Relaxed surfaces of La4Ga2O (I4/mmm)

Miller indices refer to the conventional cell with roughly a = 4.9 Å, c = 16.4 Å. A slab's termination, or an adsorbate's site, needn't be the most stable one. Unless it was free, the lattice is the bulk crystal's, which may come from another functional.

A (001) slab with La2O beyond the crystal's formula (2 Ga, 6 La and 2 O atoms), relaxed in r2SCAN:
10
Lattice="4.8632 0 0 0 4.8632 0 0 0 23.8749" pbc="T T F"
La 2.432 0 7.917
La 0 2.432 7.917
O 0 0 8.108
Ga 2.432 2.432 9.935
La 0 0 10.814
La 2.432 2.432 13.061
Ga 0 0 13.94
O 2.432 2.432 15.767
La 2.432 0 15.958
La 0 2.432 15.958

A (001) slab with La4 beyond the crystal's formula (4 Ga, 12 La and 2 O atoms), relaxed in r2SCAN:
18
Lattice="4.8632 0 0 0 9.7263 0 0 0 23.8749" pbc="T T F"
La 2.432 4.822 7.737
La 2.432 0.001 7.842
La 0 2.535 8.085
La 0 7.186 8.064
O 0 9.715 8.056
Ga 2.432 7.248 9.895
Ga 2.432 2.444 9.968
La 0 0.035 10.749
La 0 4.815 10.895
La 2.432 7.343 12.98
La 2.432 2.396 13.126
Ga 0 9.714 13.907
Ga 0 4.91 13.98
O 2.432 2.443 15.819
La 2.432 4.972 15.811
La 2.432 9.623 15.79
La 0 2.431 16.033
La 0 7.336 16.138

A (112) slab (16 Ga, 32 La and 8 O atoms), relaxed in r2SCAN+rVV10:
56
Lattice="8.853 0 0 0 13.7142 0 0 0 28.284" pbc="T T F"
O 0.488 0 8.318
Ga 1.894 3.617 9.032
Ga 1.894 10.097 9.032
La 2.567 0 9.115
La 8.161 1.772 9.155
La 8.161 11.942 9.155
La 8.042 5.167 9.29
La 2.627 6.857 9.313
La 8.042 8.547 9.29
La 4.72 3.406 10.115
La 4.72 10.308 10.115
Ga 5.569 0 10.208
Ga 5.485 6.857 10.302
O 7.581 3.486 10.905
O 7.581 10.228 10.905
Ga 0.637 6.857 11.739
Ga 0.715 0 11.775
La 1.278 3.417 12.071
La 1.278 10.297 12.071
La 6.928 1.712 12.494
La 6.928 12.002 12.494
La 6.89 5.155 12.599
La 6.89 8.559 12.599
La 3.535 0 13.026
La 3.446 6.857 13.075
Ga 4.187 3.426 13.287
Ga 4.187 10.288 13.287
O 6.219 0 14.082
O 6.176 6.857 14.202
Ga 8.207 3.431 14.997
Ga 8.207 10.283 14.997
La 0.095 0 15.209
La 0.006 6.857 15.258
La 5.504 1.702 15.685
La 5.504 12.012 15.685
La 5.467 5.145 15.79
La 5.467 8.569 15.79
La 2.264 3.44 16.213
La 2.264 10.274 16.213
Ga 2.904 0 16.545
Ga 2.827 6.857 16.509
O 4.814 3.371 17.379
O 4.814 10.343 17.379
Ga 6.909 0 17.981
Ga 6.826 6.857 18.076
La 7.674 3.451 18.169
La 7.674 10.263 18.169
La 0.915 0 18.971
La 4.353 1.69 18.994
La 4.353 12.024 18.994
La 4.234 5.085 19.129
La 4.234 8.629 19.129
La 0.975 6.857 19.169
Ga 1.647 3.24 19.252
Ga 1.647 10.474 19.252
O 3.054 6.857 19.966

A (103) slab (16 Ga, 32 La and 8 O atoms), relaxed in r2SCAN+rVV10:
56
Lattice="9.6974 0 0 -2.4243 10.9324 0 0 0 30.1201" pbc="T T F"
La 0.007 1.888 7.945
La 0.008 5.299 8.75
La 4.849 4.775 8.806
Ga 2.24 3.271 9.427
Ga 7.465 3.274 9.431
La 7.111 0.173 9.53
La 2.582 0.146 9.561
O -0.007 0.316 9.599
O 4.855 0.264 9.971
Ga 4.837 7.5 10.123
Ga 0.014 7.775 10.167
La 7.227 9.224 11.054
La 2.47 9.142 11.281
La 0.006 2.012 11.71
La 2.455 5.337 11.686
La 7.243 5.389 11.661
La 4.844 2.017 11.756
Ga 2.394 0.093 12.806
Ga 7.302 0.079 12.793
La -0.021 7.79 13.225
La 4.869 7.774 13.211
O 7.273 7.805 13.171
O 2.422 7.749 13.289
Ga 4.857 4.443 13.699
Ga -0.009 4.457 13.666
La 2.43 9.935 15.049
La 7.263 9.965 14.984
La 2.434 2.222 15.137
La 7.268 2.253 15.071
La 2.428 6.074 15.069
La 7.269 6.114 15.051
Ga 4.841 7.744 16.421
Ga 0.009 7.731 16.454
O 7.275 4.438 16.831
La 0.021 4.398 16.895
O 2.425 4.383 16.949
La 4.828 4.414 16.909
Ga 0.03 1.162 17.315
Ga 4.82 1.176 17.327
La 7.242 6.851 18.434
La -0.006 10.176 18.41
La 4.854 10.171 18.364
La 2.455 6.798 18.459
La 7.227 3.046 18.839
La 2.471 2.964 19.066
Ga -0.014 4.412 19.953
Ga 4.86 4.688 19.997
O 7.267 0.991 20.149
O 2.432 0.94 20.521
La -0.158 1.109 20.559
La 5.011 1.082 20.59
Ga 2.233 8.914 20.689
Ga 7.458 8.917 20.693
La 4.849 7.412 21.314
La -0.008 6.889 21.37
La -0.007 10.3 22.175

A (101) slab (12 Ga, 24 La and 6 O atoms), relaxed in r2SCAN+rVV10:
42
Lattice="4.8487 0 0 0 17.0291 0 0 0 29.584" pbc="T T F"
La 2.424 16.881 7.766
O 0 0.326 7.945
La 0 2.492 9.038
La 2.424 11.332 9.465
Ga 2.424 14.271 9.528
La 2.424 7.52 9.913
Ga 0 5.441 9.99
La 0 16.039 10.085
Ga 2.424 1.299 10.672
Ga 0 9.828 10.736
La 2.424 4.219 11.883
La 0 12.726 11.996
O 2.424 7.143 12.321
La 0 7.086 12.443
O 0 15.465 12.447
La 2.424 15.529 12.411
La 0 1.411 13.247
La 2.424 9.815 13.21
Ga 0 4.298 14.348
Ga 2.424 12.793 14.263
La 2.424 6.425 14.75
La 0 14.977 14.834
Ga 2.424 0.075 15.236
Ga 0 8.609 15.321
La 2.424 2.962 16.337
La 0 11.587 16.374
O 2.424 5.937 17.137
La 2.424 14.316 17.141
La 0 5.873 17.173
O 0 14.258 17.263
La 2.424 8.676 17.587
La 0 0.154 17.701
Ga 2.424 11.574 18.848
Ga 0 3.074 18.912
La 2.424 5.363 19.499
Ga 2.424 15.961 19.594
La 0 13.882 19.67
Ga 0 7.131 20.056
La 0 10.07 20.119
La 2.424 1.881 20.546
O 2.424 4.047 21.639
La 0 4.521 21.818

A (112) slab (8 Ga, 16 La and 4 O atoms), relaxed in r2SCAN+rVV10 with the first 12 atoms held:
28
Lattice="6.8571 0 0 0 8.853 0 0 0 27.4379" pbc="T T F"
Ga 0 0.686 11.827
La 3.429 1.375 12.116
La 1.714 6.861 12.561
La 5.143 6.861 12.561
La 0 3.495 13.007
Ga 3.429 4.183 13.296
O 0 6.197 14.142
Ga 3.429 8.211 14.988
La 0 0.047 15.277
La 1.714 5.533 15.722
La 5.143 5.533 15.722
La 3.429 2.167 16.168
O 0 0.457 8.344
Ga 3.429 1.907 9.097
La 0 2.555 9.06
La 1.734 8.122 9.229
La 5.123 8.122 9.229
La 3.429 4.754 10.058
Ga 0 5.501 10.274
O 3.429 7.418 10.895
Ga 0 2.893 16.545
O 3.429 4.777 17.347
Ga 0 6.88 18.064
La 3.429 7.706 18.205
La 0 0.918 18.962
La 1.746 4.295 19.011
La 5.111 4.295 19.011
Ga 3.429 1.687 19.3

A (213) slab (24 Ga, 48 La and 12 O atoms), relaxed in r2SCAN+rVV10 with the first 34 atoms held:
84
Lattice="10.842 0 0 -2.1684 17.5727 0 0 0 27.7261" pbc="T T F"
La 4.337 1.204 11.849
La 2.168 4.328 11.771
La 3.253 9.99 11.849
La 1.084 13.115 11.771
La 5.421 6.866 11.927
La 4.337 15.652 11.927
Ga 8.674 7.961 12.657
Ga 7.589 16.747 12.657
O 2.168 1.605 12.856
La 7.589 1.605 12.856
O 1.084 10.392 12.856
La 6.505 10.392 12.856
Ga 5.421 4.036 13.054
Ga 4.337 12.822 13.054
La 8.674 5.131 13.785
La 7.589 13.917 13.785
La 0 2.007 13.863
La 1.084 7.669 13.941
La -1.084 10.793 13.863
La 0 16.455 13.941
Ga 4.337 8.764 14.672
Ga 3.253 17.55 14.672
La 3.253 2.408 14.87
O 8.674 2.408 14.87
La 2.168 11.194 14.87
O 7.589 11.194 14.87
Ga 1.084 4.839 15.069
Ga 0 13.625 15.069
La 4.337 5.934 15.799
La 3.253 14.72 15.799
La 6.505 2.81 15.877
La 5.421 11.596 15.877
La 7.589 8.472 15.955
La 6.505 17.258 15.955
La -0.117 17.254 7.842
La 2.512 14.266 8.317
La 3.564 5.191 8.521
La 5.512 0.212 8.665
La 4.159 8.905 8.777
Ga 6.264 6.413 8.939
O -2.017 17.108 8.95
Ga 5.338 15.284 9
Ga 3.267 2.3 9.091
O 9.659 8.292 9.315
Ga 2.489 11.517 9.368
La 8.804 0.414 9.643
La 7.564 9.157 9.612
La 6.64 3.59 10.044
La 9.809 6.195 10.012
La 5.488 12.399 9.988
La 8.571 14.975 10.176
Ga 1.166 16.023 10.507
Ga 2.288 7.167 10.623
La 0.128 9.679 10.575
O 6.543 0.846 10.714
O 5.413 9.563 10.709
La 1.056 0.932 10.831
Ga 8.674 11.985 11.12
Ga 9.689 3.236 11.18
Ga 0.068 9.564 16.546
Ga 1.084 0.815 16.606
La 8.702 11.868 16.896
O 4.344 3.237 17.017
O 3.215 11.954 17.012
Ga 7.47 5.633 17.103
La 9.63 3.121 17.151
Ga 6.424 14.35 17.219
La -0.981 15.398 17.55
La 4.27 0.401 17.738
La -0.051 6.605 17.714
La 3.117 9.209 17.682
La 2.194 3.643 18.114
La 0.954 12.386 18.083
Ga 7.268 1.283 18.358
O 0.098 4.508 18.411
Ga 6.491 10.5 18.635
Ga 2.251 15.088 18.726
Ga 3.494 6.387 18.787
O -1.236 13.265 18.776
La 5.599 3.895 18.949
La 4.246 12.587 19.061
La 6.194 7.609 19.206
La 5.077 16.106 19.41
La 7.707 13.119 19.884

A (113) slab (16 Ga, 32 La and 8 O atoms), relaxed in r2SCAN+rVV10:
56
Lattice="6.8571 0 0 3.4285 19.2944 0 0 0 26.3643" pbc="T T F"
La 1.715 6.034 7.91
La 5.142 6.034 7.91
Ga 6.857 8.62 8.065
La 6.857 2.819 8.334
Ga 3.429 3.385 8.522
La 3.429 9.351 8.557
O 3.429 15.995 8.757
La 5.187 14.708 9.336
La 8.527 14.708 9.336
O 6.857 5.188 9.449
La 6.857 11.174 9.729
Ga 6.857 17.405 9.673
Ga 3.429 11.984 9.973
La 3.429 17.901 9.991
Ga 3.429 7.013 10.563
La 3.429 0.927 10.763
La 1.733 4.34 11.041
La 5.124 4.34 11.041
O 6.857 13.847 10.972
La 6.857 7.516 11.051
Ga 6.857 1.598 11.17
Ga 3.429 15.625 12.203
La 3.429 9.466 12.401
La 6.857 16.255 12.408
O 3.429 3.357 12.523
La 5.134 12.966 12.479
La 8.58 12.966 12.479
Ga 6.857 10.133 12.703
Ga 6.857 5.101 13.661
O 3.429 11.877 13.842
La 1.723 2.268 13.886
La 5.134 2.268 13.886
La 3.429 5.768 13.963
La 3.429 18.274 13.956
Ga 6.857 18.903 14.161
Ga 6.857 13.635 15.195
La 6.857 7.717 15.314
La 5.124 10.894 15.324
La 8.59 10.894 15.324
O 6.857 1.387 15.393
La 3.429 14.306 15.602
Ga 3.429 8.221 15.801
Ga 3.429 3.25 16.392
La 6.857 16.627 16.373
La 6.857 4.06 16.636
Ga 3.429 17.123 16.692
O 6.857 10.046 16.915
La 1.67 0.526 17.028
La 5.187 0.526 17.028
O 6.857 18.534 17.608
La 3.429 5.882 17.808
Ga 3.429 11.849 17.842
La 6.857 12.415 18.031
Ga 6.857 6.614 18.299
La 1.715 9.2 18.455
La 5.142 9.2 18.455

A (101) slab (6 Ga, 12 La and 3 O atoms), relaxed in r2SCAN+rVV10 with the first 7 atoms held:
21
Lattice="4.8487 0 0 -2.4243 8.5146 0 0 0 28.7494" pbc="T T F"
La 0 7.134 12.468
O 2.424 7.134 12.468
La 0 1.429 13.303
Ga 0 4.35 14.17
La 2.424 6.444 14.792
Ga 2.424 0.023 15.414
La 2.424 2.944 16.281
La 2.424 0.145 7.869
O 0 0.607 8.035
La 0 2.726 9.243
Ga 0 5.852 9.591
La 2.424 7.641 10.081
Ga 2.424 1.438 10.777
La 2.424 4.32 11.922
La 0 5.65 17.097
O 2.424 5.639 17.225
La 0 0.061 17.694
Ga 0 2.982 18.853
La 2.424 5.262 19.643
Ga 0 7.334 19.6
La 2.424 1.662 20.289

A (217) slab (28 Ga, 56 La and 14 O atoms), relaxed in r2SCAN+rVV10:
98
Lattice="10.842 0 0 2.1684 22.2907 0 0 0 26.7559" pbc="T T F"
La 11.876 20.801 7.924
La 2.902 10.166 8.201
O 5.011 9.47 8.435
La 4.413 21.454 8.537
Ga 3.115 18.679 8.714
Ga 4.602 13.567 8.848
La 11.193 17.412 8.85
Ga 3.553 2.265 8.924
La 10.119 6.559 8.852
Ga 2.164 7.402 9.1
La 6.474 11.089 9.103
La 5.659 0.043 9.17
La 7.655 14.69 9.306
O 2.24 22.077 9.441
La 6.519 3.625 9.489
O 1.258 10.92 9.657
La 9.861 11.676 9.908
La 5.281 7.811 10.004
La 6.675 18.878 10.143
Ga 9.874 19.958 10.102
Ga 8.534 8.832 10.211
La 8.771 0.737 10.35
Ga 10.736 14.892 10.316
Ga 9.557 3.954 10.469
La 3.58 16.25 10.547
La 1.034 1.666 10.703
La 2.332 5.017 10.767
O 7.716 12.6 10.776
La 2.254 12.751 10.759
O 6.503 1.385 11.024
La 1.182 9.117 11.425
La 2.344 20.19 11.397
Ga 5.45 21.385 11.506
Ga 4.42 10.357 11.792
La 5.495 13.276 11.766
Ga 6.639 16.39 11.794
La 4.285 2.054 11.877
Ga 5.429 5.192 11.945
La 8.651 6.588 12.323
O 3.307 14.206 12.412
La 9.776 17.763 12.386
O 2.096 2.913 12.59
La 8.776 13.978 12.577
La 7.552 2.794 12.782
La 7.602 10.517 12.822
La 8.555 21.525 12.83
Ga 10.902 11.767 13.104
Ga 9.828 0.567 13.206
La 11.979 14.895 13.286
La 10.789 3.633 13.47
Ga 2.098 17.961 13.549
Ga 1.025 6.762 13.652
La 4.324 8.011 13.934
La 5.539 19.294 13.926
La 4.374 15.734 13.974
La 3.15 4.55 14.179
O 9.831 15.615 14.166
O 8.62 4.322 14.344
La 2.15 0.765 14.37
La 3.276 11.94 14.433
Ga 6.498 13.336 14.811
La 7.641 16.474 14.879
Ga 5.287 2.138 14.962
La 6.431 5.252 14.99
Ga 7.506 8.171 14.964
La 10.744 9.412 15.331
Ga 8.645 19.433 15.25
La 11.751 20.629 15.359
O 5.423 17.143 15.732
La 9.672 5.777 15.997
O 4.21 5.928 15.98
La 9.594 13.511 15.989
La 10.892 16.863 16.053
La 8.346 2.279 16.209
Ga 2.37 14.574 16.287
Ga 1.19 3.636 16.44
La 3.155 17.791 16.406
Ga 3.392 9.696 16.545
La 7.419 21.94 16.613
Ga 4.221 20.861 16.654
La 2.066 6.852 16.848
La 6.645 10.717 16.752
O 10.669 7.608 17.099
La 5.407 14.904 17.267
O 11.854 18.741 17.315
La 4.272 3.838 17.45
La 6.267 18.486 17.586
La 5.452 7.439 17.653
Ga 9.762 11.126 17.656
Ga 8.373 16.263 17.832
La 0.734 1.116 17.906
Ga 7.324 4.961 17.908
La 1.807 11.97 17.904
Ga 10.979 22.139 18.042
La 9.682 19.365 18.219
O 6.915 9.058 18.321
La 9.025 8.363 18.555
La 2.219 20.018 18.832

A (114) slab (16 Ga, 32 La and 8 O atoms), relaxed in r2SCAN+rVV10:
56
Lattice="11.198 0 0 -4.1989 13.0555 0 0 0 26.1404" pbc="T T F"
O 0.387 0.163 8.501
La 9.687 1.363 8.842
La 6.077 1.932 8.937
La 7.428 7.748 8.917
La 3.904 8.609 8.913
La 6.755 11.084 8.913
La 8.605 4.608 8.992
Ga 5.521 5.313 9.196
Ga 3.509 11.899 9.213
Ga -1.506 9.91 9.442
Ga 0.416 3.86 9.493
La 1.935 0.852 10.001
La -0.054 7.166 10.183
O 8.13 2.649 10.366
O 6.063 9.111 10.355
La 2.93 4.618 11.027
La 0.85 11.111 11.013
Ga 4.605 1.418 11.549
Ga 2.483 8.054 11.569
Ga 8.634 6.397 11.758
La 4.607 10.501 11.828
Ga 6.589 12.934 11.815
La 7.745 0.68 11.854
La 6.595 3.958 11.86
La 5.542 7.172 11.852
La -0.953 3.303 12.114
La -2.969 9.786 12.086
O 4.812 5.16 13.053
O 2.888 11.722 13.088
La 1.654 0.524 14.026
La -0.529 7.097 14.054
La 4.154 3.147 14.287
Ga 1.111 3.948 14.325
La 3.093 6.381 14.313
La 2.157 9.71 14.289
La 1.105 12.925 14.28
Ga -0.934 10.485 14.382
Ga 7.294 2.409 14.592
Ga 5.216 8.828 14.571
La 6.849 5.772 15.128
La 4.77 12.264 15.113
O 3.768 1.178 15.774
O 1.636 7.771 15.785
La 7.754 9.716 15.957
La 9.963 2.975 16.139
Ga -3.914 13.022 16.647
Ga -1.993 6.973 16.698
Ga 4.191 4.983 16.927
Ga 2.178 11.569 16.944
La -0.906 12.274 17.148
La 5.822 1.895 17.204
La 0.945 5.798 17.227
La 3.796 8.274 17.227
La 0.271 9.134 17.223
La 2.211 2.464 17.299
O 0.314 3.664 17.64

A (114) slab (24 Ga, 48 La and 12 O atoms), relaxed in r2SCAN+rVV10:
84
Lattice="11.198 0 0 -4.1989 13.0555 0 0 0 31.3906" pbc="T T F"
O 0.473 0.187 8.475
La 9.778 1.389 8.837
La 6.167 1.959 8.927
La 7.524 7.783 8.916
La 4.003 8.632 8.915
La 6.819 11.113 8.911
La 8.699 4.631 8.983
Ga 5.615 5.346 9.21
Ga 3.582 11.928 9.218
Ga 0.515 3.894 9.49
Ga -1.438 9.964 9.453
La 2.028 0.849 9.976
La 0.043 7.2 10.127
O 8.215 2.673 10.356
O 6.131 9.141 10.357
La 3.019 4.637 11.022
La 0.917 11.138 11.005
Ga 4.687 1.457 11.524
Ga 2.572 8.063 11.552
Ga 8.749 6.437 11.707
Ga 6.68 12.969 11.779
La 7.824 0.697 11.851
La 6.72 3.986 11.883
La 5.655 7.205 11.875
La 4.687 10.535 11.857
La -0.838 3.291 12.132
La -2.915 9.798 12.12
O 4.999 5.204 13.134
O 2.982 11.755 13.144
La 1.618 0.485 14.039
La -0.518 7.02 14.035
La 4.28 3.167 14.262
La 3.242 6.441 14.3
La 2.214 9.72 14.279
La 1.176 12.966 14.288
Ga 1.201 4.005 14.351
Ga -0.891 10.523 14.353
Ga 7.481 2.419 14.54
Ga 5.384 8.924 14.539
La 6.884 5.816 15.187
La 4.794 12.35 15.183
O 3.86 1.224 15.693
O 1.74 7.78 15.698
La 9.914 3.188 16.203
La 7.806 9.71 16.208
Ga 0.216 0.081 16.851
Ga -1.881 6.585 16.85
Ga 4.399 4.999 17.04
Ga 2.293 11.537 17.038
La 2.358 2.564 17.091
La 1.321 5.837 17.129
La 0.225 9.094 17.103
La -0.813 12.34 17.112
La 6.118 1.984 17.356
La 3.983 8.519 17.351
O -1.581 10.304 18.247
O 0.601 3.8 18.256
La 6.439 5.713 19.258
La 4.316 12.261 19.27
La -0.055 1.799 19.515
La -1.12 5.018 19.508
La -2.224 8.307 19.539
La -3.286 11.525 19.533
Ga 5.919 9.09 19.612
Ga 8.049 2.567 19.684
Ga 3.028 0.941 19.839
Ga 0.913 7.547 19.866
La 2.582 4.367 20.369
La 0.484 10.922 20.386
O 8.583 6.331 21.034
O 6.468 12.918 21.034
La 5.557 1.804 21.264
La 3.572 8.155 21.414
Ga 5.086 5.11 21.901
Ga 2.84 12.096 21.937
Ga -0.015 3.658 22.18
Ga -2.181 10.132 22.173
La 8.099 4.373 22.408
La 1.597 0.372 22.475
La 9.274 1.221 22.474
La -0.567 7.045 22.464
La 5.781 10.946 22.479
La 7.02 7.615 22.554
O 5.127 8.817 22.916

A (213) slab (12 Ga, 24 La and 6 O atoms), relaxed in r2SCAN+rVV10 with the first 17 atoms held:
42
Lattice="8.853 0 0 1.3278 10.7604 0 0 0 27.6482" pbc="T T F"
La 4.823 2.682 11.771
La 8.189 4.452 11.849
La 2.702 6.221 11.927
Ga 2.014 9.583 12.657
O 7.525 2.349 12.856
La 8.189 7.729 12.856
Ga 5.511 5.874 13.054
La 4.823 9.237 13.785
La 6.861 0.246 13.863
La 1.375 2.015 13.941
Ga 0.686 5.377 14.672
La 6.861 3.523 14.87
O 7.525 8.903 14.87
Ga 4.183 1.669 15.069
La 3.495 5.031 15.799
La 6.861 6.8 15.877
La 1.375 8.57 15.955
La 0.57 2.01 7.837
La 4.064 4.193 8.409
La 9.379 5.48 8.69
O 0.516 0.108 8.937
Ga 3.268 7.122 8.991
Ga 6.954 3.572 9.099
La 9.594 8.775 9.651
La 6.126 6.997 10.019
La 3.92 10.385 10.196
Ga 1.994 3.13 10.494
O 8.875 6.595 10.73
La 8.081 1.176 10.822
Ga 6.865 10.028 11.136
Ga 8.207 1.201 16.567
O 6.236 4.7 17.031
Ga 4.24 8.114 17.066
La 6.954 9.948 17.152
La 2.327 0.829 17.718
La 8.988 4.284 17.722
La 5.574 2.624 18.133
Ga 8.528 7.378 18.331
O 4.424 0.662 18.411
Ga 3.009 4.196 18.758
La 5.744 6.055 18.962
La 2.378 7.056 19.352
